Relaxed crystal structures

NbRh3 (Pm-3m), relaxed in r2SCAN:
{"group": "Pm-3m", "cell": {"a": 3.866}, "sites": [["Nb", "1a", 0, 0, 0], ["Rh", "3c", 0, 0.5, 0.5]]}

NbAl3 (I4/mmm), relaxed in r2SCAN:
{"group": "I4/mmm", "cell": {"a": 3.834, "c": 8.577}, "sites": [["Nb", "2a", 0, 0, 0], ["Al", "2b", 0, 0, 0.5], ["Al", "4d", 0, 0.5, 0.25]]}

NbW3 (Fm-3m), relaxed in r2SCAN:
{"group": "Fm-3m", "cell": {"a": 6.39}, "sites": [["Nb", "4a", 0, 0, 0], ["W", "4b", 0.5, 0.5, 0.5], ["W", "8c", 0.25, 0.25, 0.25]]}

NbMo3 (Fm-3m), relaxed in r2SCAN:
{"group": "Fm-3m", "cell": {"a": 6.366}, "sites": [["Nb", "4a", 0, 0, 0], ["Mo", "4b", 0.5, 0.5, 0.5], ["Mo", "8c", 0.25, 0.25, 0.25]]}

NbOs3 (P63/mmc), relaxed in r2SCAN:
{"group": "P6_3/mmc", "cell": {"a": 5.566, "c": 4.442}, "sites": [["Nb", "2c", "1/3", "2/3", 0.25], ["Os", "6h", 0.8352, 0.6704, 0.25]]}

NbW3 (P4/mmm), relaxed in r2SCAN:
{"group": "P4/mmm", "cell": {"a": 3.195, "c": 6.407}, "sites": [["Nb", "1a", 0, 0, 0], ["W", "1b", 0, 0, 0.5], ["W", "2h", 0.5, 0.5, 0.2549]]}

NbPt3 (Pmmn), relaxed in r2SCAN:
{"group": "Pmmn", "origin": 1, "cell": {"a": 5.566, "b": 4.59, "c": 4.899}, "sites": [["Nb", "2a", 0, 0, 0.6581], ["Pt", "2b", 0, 0.5, 0.3408], ["Pt", "4f", 0.2501, 0, 0.165]]}
